Relaxed structures from a DFT study of Ar on Cu's site at the 1/2⟨110⟩ edge dislocation in Cu (Fm-3m)

They can include metastable forms and reference structures, such as a clean host or a free molecule. Learned potentials proposed many of the starting structures, and made any amorphous part.

The defect in the perfect supercell (ArCu287), relaxed in PBEsol with the first 48 atoms held:
288
Lattice="20.1574 0 0 10.0787 18.5157 0 0 0 8.7284" pbc="T T T"
Cu 5.039 6.172 0
Cu 7.559 6.172 0
Cu 10.079 6.172 0
Cu 12.598 6.172 0
Cu 8.819 2.057 0.727
Cu 16.378 8.229 0.727
Cu 18.898 8.229 0.727
Cu 21.417 8.229 0.727
Cu 18.898 14.401 0.727
Cu 7.559 4.115 1.455
Cu 10.079 4.115 1.455
Cu 17.638 10.287 1.455
Cu 20.157 10.287 1.455
Cu 8.819 0 2.182
Cu 6.299 6.172 2.182
Cu 8.819 6.172 2.182
Cu 11.339 6.172 2.182
Cu 18.898 12.344 2.182
Cu 15.118 8.229 2.91
Cu 17.638 8.229 2.91
Cu 20.157 8.229 2.91
Cu 22.677 8.229 2.91
Cu 8.819 4.115 3.637
Cu 18.898 10.287 3.637
Cu 5.039 6.172 4.364
Cu 7.559 6.172 4.364
Cu 10.079 6.172 4.364
Cu 12.598 6.172 4.364
Cu 8.819 2.057 5.092
Cu 16.378 8.229 5.092
Cu 18.898 8.229 5.092
Cu 21.417 8.229 5.092
Cu 18.898 14.401 5.092
Cu 7.559 4.115 5.819
Cu 10.079 4.115 5.819
Cu 17.638 10.287 5.819
Cu 20.157 10.287 5.819
Cu 8.819 0 6.546
Cu 6.299 6.172 6.546
Cu 8.819 6.172 6.546
Cu 11.339 6.172 6.546
Cu 18.898 12.344 6.546
Cu 15.118 8.229 7.274
Cu 17.638 8.229 7.274
Cu 20.157 8.229 7.274
Cu 22.677 8.229 7.274
Cu 8.819 4.115 8.001
Cu 18.898 10.287 8.001
Cu 2.547 0.016 0.004
Cu 5.055 0.007 0.003
Cu 7.565 0.002 0.002
Cu 10.075 0.002 0.002
Cu 12.582 0.005 0.003
Cu 15.088 0.011 0.004
Cu 0.065 0.113 0.027
Cu 17.566 0.11 0.028
Cu 7.553 12.313 0.013
Cu 10.087 12.314 0.01
Cu 12.606 12.339 0.002
Cu 25.192 12.337 0.003
Cu 1.289 2.106 0.734
Cu 3.792 2.066 0.73
Cu 6.305 2.061 0.731
Cu 11.333 2.06 0.731
Cu 13.844 2.063 0.731
Cu 16.346 2.106 0.736
Cu 18.895 2.089 0.722
Cu 6.299 8.224 0.732
Cu 8.819 8.221 0.733
Cu 11.34 8.224 0.731
Cu 13.858 8.231 0.729
Cu 23.939 8.231 0.728
Cu 11.346 14.401 0.729
Cu 13.872 14.398 0.726
Cu 16.387 14.399 0.726
Cu 21.41 14.399 0.725
Cu 23.926 14.397 0.725
Cu 26.453 14.397 0.728
Cu 8.821 14.292 0.805
Cu 17.634 4.133 1.449
Cu 20.159 4.132 1.447
Cu 2.53 4.132 1.457
Cu 5.045 4.119 1.456
Cu 12.594 4.118 1.457
Cu 15.106 4.132 1.458
Cu 7.559 10.273 1.465
Cu 10.08 10.273 1.464
Cu 12.599 10.286 1.457
Cu 15.12 10.286 1.453
Cu 22.675 10.284 1.454
Cu 25.196 10.284 1.458
Cu 12.636 16.462 1.455
Cu 15.138 16.46 1.458
Cu 17.644 16.459 1.456
Cu 20.152 16.458 1.455
Cu 22.659 16.459 1.457
Cu 25.162 16.459 1.454
Cu 10.148 16.461 1.553
Cu 27.649 16.458 1.551
Cu 1.282 0.019 2.186
Cu 3.797 0.008 2.186
Cu 6.308 0.003 2.187
Cu 11.33 0.003 2.186
Cu 13.839 0.004 2.186
Cu 16.356 0.014 2.186
Cu 18.895 0.007 2.167
Cu 3.782 6.178 2.183
Cu 13.854 6.178 2.184
Cu 16.376 6.179 2.18
Cu 18.898 6.183 2.176
Cu 21.418 6.178 2.179
Cu 8.82 12.3 2.221
Cu 11.343 12.339 2.189
Cu 13.864 12.342 2.179
Cu 16.382 12.342 2.18
Cu 21.415 12.341 2.179
Cu 23.932 12.34 2.179
Cu 26.453 12.337 2.188
Cu 2.53 2.067 2.913
Cu 5.046 2.062 2.913
Cu 7.561 2.059 2.912
Cu 10.075 2.059 2.911
Cu 12.59 2.061 2.914
Cu 15.107 2.064 2.913
Cu 17.632 2.069 2.896
Cu 20.16 2.07 2.896
Cu 5.04 8.229 2.912
Cu 7.559 8.224 2.914
Cu 10.08 8.223 2.914
Cu 12.599 8.229 2.912
Cu 10.09 14.391 2.93
Cu 12.615 14.395 2.908
Cu 15.13 14.399 2.905
Cu 17.642 14.4 2.908
Cu 20.154 14.399 2.907
Cu 22.667 14.397 2.905
Cu 25.181 14.393 2.907
Cu 27.708 14.387 2.929
Cu 3.783 4.119 3.639
Cu 6.302 4.116 3.638
Cu 11.336 4.116 3.638
Cu 13.854 4.117 3.639
Cu 16.374 4.122 3.632
Cu 18.896 4.133 3.62
Cu 21.419 4.121 3.631
Cu 6.298 10.28 3.642
Cu 11.342 10.279 3.642
Cu 13.863 10.284 3.635
Cu 16.381 10.285 3.636
Cu 21.415 10.285 3.635
Cu 23.933 10.282 3.635
Cu 11.401 16.46 3.638
Cu 13.885 16.46 3.637
Cu 16.39 16.459 3.637
Cu 18.898 16.458 3.637
Cu 21.405 16.458 3.636
Cu 23.91 16.456 3.636
Cu 26.394 16.456 3.635
Cu 28.976 16.458 3.636
Cu 8.82 10.268 3.653
Cu 0.008 0.014 4.344
Cu 17.626 0.011 4.343
Cu 2.535 0.008 4.366
Cu 5.05 0.004 4.369
Cu 7.563 0.002 4.366
Cu 10.075 0.001 4.365
Cu 12.587 0.002 4.368
Cu 15.101 0.006 4.366
Cu 15.118 6.172 4.362
Cu 17.637 6.178 4.359
Cu 20.157 6.177 4.359
Cu 22.676 6.172 4.362
Cu 7.556 12.332 4.378
Cu 10.085 12.332 4.377
Cu 12.61 12.337 4.361
Cu 15.126 12.341 4.36
Cu 17.642 12.342 4.363
Cu 20.157 12.342 4.362
Cu 22.671 12.338 4.36
Cu 25.186 12.334 4.361
Cu 1.264 2.064 5.085
Cu 3.784 2.061 5.094
Cu 6.302 2.06 5.095
Cu 11.335 2.059 5.094
Cu 13.853 2.059 5.094
Cu 16.373 2.062 5.084
Cu 18.897 2.101 5.052
Cu 6.298 8.223 5.094
Cu 8.819 8.219 5.097
Cu 11.341 8.222 5.094
Cu 13.863 8.223 5.09
Cu 23.934 8.223 5.091
Cu 8.821 14.394 5.106
Cu 11.361 14.387 5.088
Cu 13.877 14.397 5.087
Cu 16.387 14.399 5.088
Cu 21.409 14.398 5.087
Cu 23.919 14.393 5.087
Cu 26.435 14.383 5.087
Cu 10.146 16.459 5.722
Cu 27.647 16.455 5.719
Cu 2.52 4.117 5.816
Cu 5.041 4.117 5.82
Cu 12.596 4.115 5.821
Cu 15.117 4.116 5.816
Cu 17.636 4.128 5.809
Cu 20.158 4.128 5.809
Cu 7.558 10.269 5.826
Cu 10.082 10.268 5.825
Cu 12.61 10.269 5.815
Cu 15.123 10.283 5.817
Cu 22.672 10.283 5.817
Cu 25.186 10.269 5.816
Cu 12.633 16.458 5.819
Cu 15.136 16.458 5.816
Cu 17.643 16.459 5.818
Cu 20.151 16.458 5.817
Cu 22.657 16.456 5.815
Cu 25.159 16.455 5.818
Cu 1.263 0.004 6.545
Cu 3.79 0.004 6.548
Cu 6.306 0.003 6.548
Cu 11.33 0.002 6.548
Cu 13.844 0.004 6.547
Cu 16.37 0.001 6.545
Cu 18.895 0.109 6.468
Cu 3.777 6.17 6.545
Cu 13.859 6.17 6.545
Cu 16.377 6.177 6.543
Cu 18.897 6.18 6.54
Cu 21.417 6.177 6.542
Cu 11.37 12.295 6.538
Cu 13.872 12.338 6.542
Cu 16.384 12.341 6.543
Cu 21.412 12.341 6.543
Cu 23.924 12.335 6.543
Cu 26.427 12.295 6.539
Cu 8.821 12.312 6.551
Cu 10.15 14.291 7.246
Cu 27.651 14.289 7.246
Cu 2.525 2.064 7.271
Cu 5.043 2.06 7.276
Cu 7.56 2.058 7.275
Cu 10.076 2.059 7.275
Cu 12.592 2.059 7.276
Cu 15.11 2.062 7.272
Cu 17.629 2.087 7.263
Cu 20.164 2.088 7.26
Cu 5.037 8.223 7.275
Cu 7.558 8.22 7.279
Cu 10.08 8.221 7.278
Cu 12.601 8.224 7.275
Cu 12.629 14.39 7.27
Cu 15.135 14.396 7.27
Cu 17.642 14.399 7.271
Cu 20.152 14.399 7.272
Cu 22.662 14.394 7.27
Cu 25.17 14.385 7.269
Cu 3.783 4.118 8.001
Cu 6.301 4.115 8.001
Cu 11.336 4.115 8.002
Cu 13.854 4.117 8.001
Cu 16.372 4.13 7.995
Cu 18.896 4.133 7.992
Cu 21.421 4.13 7.994
Cu 6.296 10.271 8.008
Cu 8.82 10.268 8.01
Cu 11.344 10.271 8.007
Cu 13.863 10.284 8.001
Cu 16.38 10.286 8
Cu 21.416 10.286 8.001
Cu 23.934 10.283 8.001
Cu 11.47 16.462 8.001
Cu 13.919 16.46 8.002
Cu 16.399 16.459 8
Cu 18.898 16.458 8.001
Cu 21.396 16.457 8.002
Cu 23.875 16.457 8
Cu 26.325 16.455 8
Ar 28.977 16.459 8
Cu 15.115 6.177 8.727
Cu 17.637 6.18 8.724
Cu 20.159 6.18 8.723
Cu 22.679 6.178 8.727
Cu 15.124 12.342 8.726
Cu 17.641 12.343 8.727
Cu 20.157 12.343 8.727
Cu 22.674 12.341 8.726
